Relaxed structures: amorphous Si54B46 oxynitride with 11% N

A learned potential made each cell by melting and quenching, and DFT then relaxed it at 0 K.

A cell of the glass, with its volume free (B17N7O55Si20), relaxed in r2SCAN+rVV10:
99
Lattice="11.019 0 0 0 11.019 0 0 0 11.019" pbc="T T T"
O 2.296 0.996 0.01
Si 3.551 4.637 0.02
O 2.876 8.82 0.091
B 0.105 6.267 0.235
O 0.684 2.809 0.329
Si 5.949 3.028 0.263
O 3.266 6.203 0.358
B 8.621 3.684 0.535
O 0.803 7.388 0.625
O 0.626 5.087 0.701
B 0.028 3.865 0.805
Si 2.404 7.467 0.806
O 7.358 3.39 0.981
O 4.979 2.252 1.362
N 9.732 3.731 1.421
O 3.153 3.801 1.371
Si 6.403 9.235 1.369
O 7.771 8.416 1.69
B 3.763 2.679 1.873
O 5.18 8.403 2.034
O 6.454 10.656 2.128
O 2.77 7.559 2.496
O 3.115 2.086 2.952
O 0.591 3.102 3.03
Si 10.031 3.551 3.071
O 7.385 6.196 3.077
Si 8.086 7.659 3.087
Si 4.37 7.684 3.165
O 9.674 7.667 3.369
B 6.35 10.951 3.471
B 6.258 5.654 3.642
O 5.024 6.299 3.567
O 9.04 2.53 3.769
Si 1.965 2.833 3.847
O 10.011 4.998 3.823
B 2.321 8.322 3.752
O 7.327 0.654 4.045
O 1.041 8.436 3.972
O 5.296 10.505 4.221
O 6.312 4.481 4.287
O 7.4 8.483 4.307
N 3.544 8.626 4.379
O 2.586 4.214 4.479
Si 10.682 7.866 4.616
Si 8.176 1.728 4.857
B 10.6 5.178 5.039
O 1.456 2.042 5.197
O 10.932 6.464 5.414
Si 4.583 9.632 5.377
O 10.239 9.013 5.643
O 7.251 2.673 5.766
Si 6.094 3.792 5.766
O 10.81 4.085 5.824
O 9.211 1.007 5.854
O 4.596 3.135 5.851
Si 3.34 4.197 5.948
Si 7.14 8.33 5.917
O 5.55 8.501 6.026
O 4.061 5.598 6.228
Si 0.822 2.958 6.416
N 7.79 6.932 6.594
O 4.208 10.582 6.634
O 7.91 9.546 6.687
Si 9.494 9.336 7.05
N 2.131 3.79 7.133
N 6.287 4.89 7.061
B 7.48 5.646 7.273
Si 9.677 1.127 7.403
O 10.993 2.051 7.438
B 4.991 5.649 7.356
O 5.914 0.949 7.643
B 8.868 6.947 7.592
B 5.072 10.881 7.686
O 10.054 10.62 7.814
O 9.645 7.991 7.969
N 8.722 5.607 8.111
O 8.451 1.722 8.296
O 2.122 6.237 8.496
N 4.642 6.29 8.495
Si 1.775 4.671 8.574
B 3.39 6.876 8.582
Si 7.008 1.243 8.844
O 3.18 8.227 8.792
O 5.12 10.064 8.802
O 0.159 4.504 8.857
O 2.16 10.214 9.317
Si 9.71 5.039 9.362
O 7.247 10.823 9.583
B 2.788 9.064 9.726
B 6.138 10.039 9.731
O 2.658 4.077 9.816
O 0.439 0.837 9.927
O 6.3 2.191 9.94
B 1.686 0.197 10.034
O 8.875 3.93 10.213
O 10.075 6.291 10.395
B 1.074 1.674 10.848
O 6.023 9.267 10.839
O 5.137 4.365 10.856

A cell of the glass, with its volume free (B17N7O55Si20), relaxed in r2SCAN+rVV10:
99
Lattice="11.2922 0 0 0 11.2922 0 0 0 11.2922" pbc="T T T"
N 4.549 3.109 0.167
B 6.002 3.392 0.217
B 3.441 7.384 0.191
Si 6.355 9.681 0.246
O 2.88 8.631 0.322
O 7.841 9.071 0.502
O 10.764 5.885 0.562
B 8.179 7.724 0.626
O 1.097 3.779 0.693
O 3.96 6.752 1.278
B 4.591 3.813 1.431
O 10.709 11.087 1.435
Si 0.437 5.017 1.515
N 6.041 3.948 1.555
O 7.692 6.975 1.657
O 5.618 9.78 1.663
O 1.619 5.959 2.119
O 3.613 4.28 2.227
O 10.542 2.269 2.387
Si 3.211 5.846 2.389
Si 10.234 0.702 2.671
B 6.753 6.884 2.664
O 8.618 0.58 2.846
B 6.615 4.353 2.837
O 10.913 4.531 2.833
B 6.127 9.341 2.861
O 6.606 5.647 3.233
N 5.955 7.943 3.202
B 10.57 3.295 3.285
O 6.986 3.397 3.735
O 6.755 10.186 3.701
O 3.759 6.356 3.803
O 11.202 0.238 3.858
Si 7.615 0.207 4.074
Si 4.701 7.573 4.311
O 3.71 8.873 4.502
O 6.569 1.293 4.634
O 10.286 3.05 4.603
B 2.36 9.119 4.61
O 1.89 10.408 4.571
B 6.313 2.647 4.685
O 1.396 8.145 4.707
B 0.593 10.823 4.79
O 8.665 11.155 5.23
B 1.012 6.972 5.282
O 5.412 3.19 5.525
O 8.876 5.138 5.457
O 10.968 6.774 5.466
O 1.889 6.013 5.671
O 5.441 7.186 5.687
Si 9.526 3.676 5.887
O 11.251 10.595 5.981
Si 9.659 10.599 6.327
Si 9.961 5.942 6.418
O 8.627 2.472 6.482
O 3.635 4.348 6.54
O 9.25 9.027 6.5
B 4.92 3.763 6.706
Si 2.856 5.688 6.916
B 5.142 7.4 6.997
N 10.457 4.452 7.155
N 3.887 6.983 7.495
O 9.467 6.946 7.571
B 9.623 8.29 7.585
N 9.372 0.151 7.79
O 6.094 8.036 7.761
Si 8.674 1.707 7.93
N 5.561 3.799 7.938
O 1.899 5.958 8.28
O 7.168 1.536 8.512
O 5.272 10.476 8.475
O 10.113 8.95 8.693
Si 10.373 4.06 8.817
Si 6.214 9.179 8.848
O 9.461 2.708 8.934
Si 2.879 7.152 8.861
Si 6.173 2.747 8.966
Si 9.22 10.276 9.04
O 2.307 8.674 9.076
O 7.71 9.706 9.051
O 0.524 3.656 9.417
O 4.764 1.694 9.541
Si 4.876 0.039 9.789
O 9.745 5.225 9.779
O 2.556 2.336 10.23
O 3.461 6.698 10.304
O 3.423 10.85 10.294
O 6.79 3.256 10.426
O 5.715 8.708 10.36
Si 2.366 9.612 10.416
O 9.688 10.945 10.408
B 3.853 2.46 10.461
Si 1.076 2.835 10.671
O 0.929 10.236 10.736
O 0.23 1.494 10.911
B 9.822 6.05 10.864
O 6.068 11.171 10.896
O 8.966 7.128 10.976
Si 11.065 11.272 11.181
